Relaxed surfaces of SnTi2O6 (Pbcn)

Miller indices refer to the conventional cell with roughly a = 13.8 Å, b = 5.6 Å, c = 5.0 Å. A slab's termination, or an adsorbate's site, needn't be the most stable one. Unless it was free, the lattice is the bulk crystal's, which may come from another functional.

A (311) slab (96 O, 16 Sn and 32 Ti atoms), relaxed in r2SCAN:
144
Lattice="7.5024 0 0 2.5207 17.783 0 0 0 25.9736" pbc="T T F"
O 9.507 14.366 7.356
O 2.701 2.55 7.466
O 6.055 8.436 7.581
O 3.919 4.906 7.702
O 3.318 7.767 7.846
O 6.491 13.567 7.85
O 2.948 16.893 7.85
O 7.441 1.787 7.9
O 7.069 10.829 7.852
O 1.003 4.595 8.313
O 7.7 16.555 8.336
Ti 6.661 0.179 8.427
Ti 4.178 3.224 8.391
Sn 2.467 6.071 8.412
O 8.17 7.179 8.433
O 4.322 10.522 8.417
Ti 5.782 12.029 8.44
Sn 3.543 15.022 8.431
O 4.768 1.231 8.502
Ti 7.489 9.191 8.502
Ti 1.339 2.634 8.631
O 3.99 12.983 8.604
Ti 4.641 8.61 8.692
Sn 8.033 14.544 8.665
Sn 6.863 5.728 8.951
Ti 2.784 11.526 9.111
Ti 6.226 17.595 9.087
O 5.932 3.95 9.229
O 5.209 15.88 9.186
O 1.759 9.904 9.301
O 2.082 0.833 9.504
O 8.766 12.652 9.463
O 5.257 6.78 9.562
O 3.089 3.351 9.823
O 6.452 9.173 9.982
O 2.235 15.151 9.996
O 6.889 0.223 10.285
O 6.09 12.044 10.274
O 2.696 6.103 10.424
O 0.609 2.595 10.581
O 3.757 8.54 10.636
O 7.137 14.521 10.601
O 6.702 17.304 10.819
O 7.518 5.485 10.874
O 3.23 11.342 10.864
Ti 1.188 0.804 11.141
Ti 2.313 9.499 11.216
Sn 6.573 3.686 11.253
Ti 4.465 6.739 11.304
Sn 7.864 12.625 11.29
O 4.415 14.201 11.339
Ti 5.725 15.575 11.255
O 5.192 2.182 11.413
O 8.555 8.113 11.454
O 4 16.699 11.539
O 4.844 4.88 11.617
O 8.122 10.635 11.674
Ti 5.728 0.396 11.818
Sn 3.473 3.366 11.792
Ti 6.83 9.236 11.846
Sn 4.78 12.281 11.819
Ti 2.696 15.291 11.764
Ti 1.459 6.28 11.864
O 2.569 1.566 12.205
O 5.851 7.547 12.235
O 9.385 13.532 12.241
O 5.382 10.333 12.377
O 8.745 16.279 12.431
O 1.918 4.43 12.492
O 7.319 0.955 12.69
O 6.505 12.82 12.839
O 3.144 6.805 12.858
O 2.697 9.654 13.135
O 6.059 15.669 13.115
O 6.865 3.736 13.284
O 4.764 0.261 13.481
O 7.96 6.195 13.542
O 3.821 12.141 13.597
O 7.32 8.942 13.733
O 3.352 14.927 13.739
O 4.113 3.125 13.769
Ti 2.373 13.238 14.127
Ti 7.744 16.194 14.11
Sn 3.209 1.325 14.182
Ti 0.954 4.295 14.155
Ti 6.507 7.183 14.209
Sn 4.422 10.193 14.155
O 8.584 11.839 14.299
O 5.202 5.775 14.435
O 4.359 17.594 14.357
O 8.15 14.361 14.519
O 1.49 2.509 14.561
O 4.788 8.273 14.635
Sn 7.612 1.005 14.721
Ti 3.477 6.899 14.718
Sn 8.841 9.849 14.683
Ti 4.738 15.735 14.669
Ti 5.494 3.887 14.832
Ti 6.89 12.975 14.757
O 5.973 11.132 15.11
O 9.188 16.989 15.1
O 2.501 5.17 15.154
O 5.446 13.934 15.338
O 6.073 2.096 15.392
O 2.066 7.953 15.372
O 6.507 16.371 15.55
O 7.296 4.468 15.688
O 3.113 10.43 15.7
O 6.968 7.323 15.978
O 2.751 13.301 15.991
O 3.593 1.34 16.151
O 3.945 15.694 16.412
O 4.6 3.858 16.47
O 7.939 9.822 16.511
O 0.75 0.741 16.744
O 7.444 12.57 16.673
O 3.994 6.594 16.788
Ti 2.977 4.879 16.887
Ti 6.419 10.948 16.863
Sn 9.842 16.746 17.022
Ti 5.343 2.057 17.342
Sn 1.17 7.93 17.308
Ti 4.562 13.864 17.281
O 5.213 9.491 17.37
O 1.914 3.46 17.472
Ti 7.524 4.512 17.547
Sn 5.66 7.452 17.543
Ti 3.421 10.445 17.534
Ti 9.216 13.283 17.472
O 8.536 15.295 17.54
Ti 2.504 1.467 17.583
O 1.503 5.919 17.638
O 4.88 11.952 17.556
Sn 6.736 16.403 17.562
O 5.68 0.096 17.66
O 6.744 2.904 18.074
O 6.255 5.581 18.124
O 2.712 8.907 18.124
O 2.134 11.645 18.121
O 5.884 14.707 18.127
O 5.284 17.568 18.272
O 3.148 14.038 18.393
O 3.981 2.141 18.507
O 7.198 8.108 18.617

A (010) slab (48 O, 8 Sn and 16 Ti atoms), relaxed in r2SCAN:
72
Lattice="5.0066 0 0 0 13.8241 0 0 0 24.7176" pbc="T T F"
O 2.595 1.233 7.326
O 4.915 12.591 7.326
O 4.76 3.414 7.436
O 2.718 5.708 7.372
O 4.792 8.116 7.372
O 2.75 10.411 7.436
Ti 1.245 2.323 7.936
Ti 1.258 11.502 7.936
Sn 1.252 6.912 8.006
Sn 3.755 0 8.474
Ti 3.714 4.553 8.457
Ti 3.796 9.271 8.457
O 2.112 3.519 8.948
O 0.392 10.305 8.948
O 0.38 1.108 8.988
O 0.219 5.598 9.014
O 2.284 8.226 9.014
O 2.123 12.716 8.988
O 2.75 5.645 10.105
O 4.76 8.179 10.105
O 2.925 1.104 10.184
O 4.559 3.549 10.244
O 2.95 10.276 10.244
O 4.584 12.72 10.184
Sn 1.252 0 10.62
Ti 1.212 4.574 10.558
Ti 1.292 9.251 10.558
Sn 3.755 6.912 11.319
Ti 3.72 2.346 11.38
Ti 3.79 11.478 11.38
O 2.043 3.362 11.688
O 0.436 5.808 11.739
O 2.067 8.016 11.739
O 0.46 10.462 11.688
O 0.28 1.296 11.803
O 2.223 12.528 11.803
O 2.783 1.296 12.914
O 4.727 12.528 12.914
O 4.547 3.362 13.029
O 2.939 5.808 12.978
O 4.571 8.016 12.978
O 2.963 10.462 13.029
Ti 1.216 2.346 13.337
Ti 1.287 11.478 13.337
Sn 1.252 6.912 13.398
Sn 3.755 0 14.098
Ti 3.715 4.574 14.16
Ti 3.795 9.251 14.16
O 0.422 1.104 14.534
O 2.056 3.549 14.473
O 0.447 10.276 14.473
O 2.081 12.72 14.534
O 0.247 5.645 14.612
O 2.257 8.179 14.612
O 2.883 1.108 15.729
O 2.723 5.598 15.704
O 4.787 8.226 15.704
O 4.626 12.716 15.729
O 4.615 3.519 15.77
O 2.895 10.305 15.77
Sn 1.252 0 16.244
Ti 1.21 4.553 16.261
Ti 1.293 9.271 16.261
Sn 3.755 6.912 16.712
Ti 3.748 2.323 16.782
Ti 3.762 11.502 16.782
O 2.257 3.414 17.282
O 0.214 5.708 17.346
O 2.289 8.116 17.346
O 0.246 10.411 17.282
O 0.092 1.233 17.392
O 2.412 12.591 17.392

A (110) slab (48 O, 8 Sn and 16 Ti atoms), relaxed in r2SCAN:
72
Lattice="5.0066 0 0 0 14.9106 0 0 0 24.6854" pbc="T T F"
O 4.9 6.684 7.329
O 2.61 14.139 7.329
O 2.011 1.871 8.043
O 0.493 9.326 8.043
O 2.71 4.581 8.108
O 4.8 12.037 8.108
Ti 3.338 0.649 8.216
Ti 4.172 8.104 8.216
Sn 1.299 5.892 8.475
Sn 1.205 13.347 8.475
O 0.128 0.066 8.605
O 2.376 7.521 8.605
O 4.413 2.388 9.041
O 3.097 9.844 9.041
Ti 1.033 1.644 9.594
Ti 3.488 3.927 9.6
Ti 1.47 9.1 9.594
Ti 4.022 11.383 9.6
O 0.112 4.952 9.718
O 2.391 12.407 9.718
O 2.646 0.236 9.864
O 4.864 7.692 9.864
O 1.919 3.087 10.421
O 0.584 10.542 10.421
O 2.613 5.507 10.647
O 4.897 12.963 10.647
O 0.372 0.823 11.308
O 2.131 8.278 11.308
Ti 1.071 4.54 11.546
Sn 3.715 7.036 11.484
Ti 1.432 11.995 11.546
Sn 3.794 14.491 11.484
O 4.415 3.58 11.649
O 3.095 11.035 11.649
O 0.399 6.187 12.19
O 2.104 13.642 12.19
O 2.903 1.268 12.495
O 4.607 8.724 12.495
O 1.912 3.876 13.036
O 0.591 11.331 13.036
Ti 3.575 2.916 13.139
Ti 3.935 10.371 13.139
Sn 1.212 0.419 13.201
Sn 1.291 7.875 13.201
O 2.875 6.632 13.378
O 4.635 14.088 13.378
O 0.11 1.948 14.038
O 2.394 9.403 14.038
O 4.422 4.368 14.264
O 3.087 11.824 14.264
O 0.143 7.219 14.821
O 2.36 14.674 14.821
O 2.615 2.504 14.968
O 4.895 9.959 14.968
Ti 0.984 3.528 15.085
Ti 3.537 5.811 15.091
Ti 1.519 10.983 15.085
Ti 3.973 13.266 15.091
O 1.909 5.067 15.645
O 0.594 12.522 15.645
O 2.631 7.39 16.081
O 4.879 14.845 16.081
Sn 3.802 1.563 16.211
Sn 3.708 9.019 16.211
Ti 0.835 6.807 16.469
Ti 1.669 14.262 16.469
O 0.206 2.874 16.577
O 4.514 5.585 16.642
O 2.297 10.329 16.577
O 2.996 13.04 16.642
O 2.396 0.772 17.357
O 0.107 8.227 17.357

A (100) slab (24 O, 4 Sn and 8 Ti atoms), relaxed in r2SCAN:
36
Lattice="5.0066 0 0 0 5.5875 0 0 0 28.321" pbc="T T F"
O 2.094 2.305 7.362
O 4.597 3.283 7.362
Ti 3.521 2.145 8.4
Ti 1.018 3.442 8.4
O 2.951 0.639 9.545
O 0.304 2.16 9.48
O 2.808 3.428 9.48
O 0.448 4.949 9.545
Sn 1.3 0.915 10.711
Sn 3.803 4.672 10.711
O 4.597 0.669 11.816
O 2.094 4.918 11.816
O 2.22 2.19 12.003
O 4.723 3.397 12.003
Ti 3.804 1.893 13.05
Ti 1.301 3.695 13.05
O 0.49 2.104 14.058
O 2.993 3.484 14.058
O 2.993 0.69 14.263
O 0.49 4.897 14.263
Ti 1.301 0.901 15.271
Ti 3.804 4.686 15.271
O 4.723 0.604 16.318
O 2.22 4.984 16.318
O 2.094 2.125 16.505
O 4.597 3.463 16.505
Sn 3.803 1.878 17.61
Sn 1.3 3.709 17.61
O 2.808 0.634 18.841
O 0.448 2.155 18.776
O 2.951 3.432 18.776
O 0.304 4.954 18.841
Ti 1.018 0.648 19.921
Ti 3.521 4.939 19.921
O 4.597 0.489 20.959
O 2.094 5.099 20.959

A (310) slab (72 O, 12 Sn and 24 Ti atoms), relaxed in r2SCAN:
108
Lattice="5.0066 0 0 0 21.7276 0 0 0 24.3365" pbc="T T F"
O 2.178 2.394 7.342
O 0.326 13.258 7.342
O 0.335 6.04 7.482
O 2.285 9.608 7.547
O 2.169 16.904 7.482
O 0.218 20.472 7.547
Sn 3.687 1.491 8.147
O 4.596 3.416 8.108
O 2.962 7.007 8.141
O 4.67 10.499 8.113
Sn 3.823 12.355 8.147
O 2.914 14.28 8.108
O 4.548 17.871 8.141
O 2.84 21.363 8.113
Ti 3.948 5.208 8.258
Ti 3.562 16.072 8.258
Ti 3.672 8.782 8.374
Ti 3.838 19.646 8.374
O 0.432 0.993 8.944
O 2.071 11.857 8.944
O 2.179 4.759 8.969
Ti 1.322 6.541 8.988
O 0.47 8.273 8.976
Ti 1.287 10.075 9.027
O 0.324 15.622 8.969
Ti 1.181 17.405 8.988
O 2.033 19.136 8.976
Ti 1.216 20.938 9.027
Sn 1.295 2.95 9.112
Sn 1.208 13.814 9.112
O 4.696 5.616 9.858
O 2.942 9.285 9.938
O 2.814 16.48 9.858
O 4.568 20.148 9.938
O 2.92 2.006 9.966
O 4.59 12.87 9.966
O 2.076 6.728 10.856
O 0.45 10.296 10.925
O 0.427 17.592 10.856
O 2.053 21.16 10.925
O 0.33 3.085 10.957
O 2.173 13.949 10.957
Sn 3.713 5.811 11.645
Sn 3.797 16.675 11.645
Ti 3.693 2.217 11.714
O 2.811 4.014 11.747
O 4.558 7.762 11.743
Ti 3.878 9.528 11.705
Ti 3.817 13.081 11.714
O 4.699 14.878 11.747
O 2.952 18.626 11.743
Ti 3.631 20.392 11.705
O 4.552 0.511 11.766
O 2.958 11.375 11.766
Ti 1.189 0.026 12.622
O 2.049 1.731 12.57
Ti 1.128 3.578 12.631
O 0.449 5.344 12.594
O 2.196 9.092 12.59
Ti 1.314 10.89 12.622
O 0.455 12.595 12.57
Ti 1.375 14.442 12.631
O 2.054 16.208 12.594
O 0.307 19.956 12.59
Sn 1.293 7.295 12.691
Sn 1.21 18.159 12.691
O 4.556 2.81 13.411
O 4.676 10.021 13.379
O 2.954 13.674 13.411
O 2.834 20.885 13.379
O 2.93 6.378 13.48
O 4.58 17.242 13.48
O 0.417 0.236 14.37
O 2.065 3.822 14.399
O 2.087 11.1 14.37
O 0.438 14.685 14.399
O 0.311 7.49 14.479
O 2.192 18.354 14.479
Sn 3.712 10.156 15.224
Sn 3.798 21.02 15.224
Ti 3.719 3.032 15.309
Ti 3.685 6.565 15.348
Ti 3.79 13.895 15.309
Ti 3.825 17.429 15.348
O 2.935 1.249 15.392
O 4.537 4.834 15.36
O 2.828 8.348 15.368
O 4.575 12.113 15.392
O 2.973 15.697 15.36
O 4.682 19.212 15.368
Ti 1.334 4.324 15.963
Ti 1.169 15.188 15.963
Ti 1.059 7.898 16.079
Ti 1.445 18.762 16.079
Sn 1.184 0.751 16.19
O 0.337 2.607 16.224
O 2.045 6.099 16.195
O 0.411 9.69 16.229
Sn 1.32 11.615 16.19
O 2.167 13.471 16.224
O 0.459 16.963 16.195
O 2.092 20.554 16.229
O 2.721 3.498 16.79
O 4.788 14.362 16.79
O 4.672 7.066 16.855
O 2.838 17.93 16.855
O 2.829 10.712 16.994
O 4.681 21.576 16.994
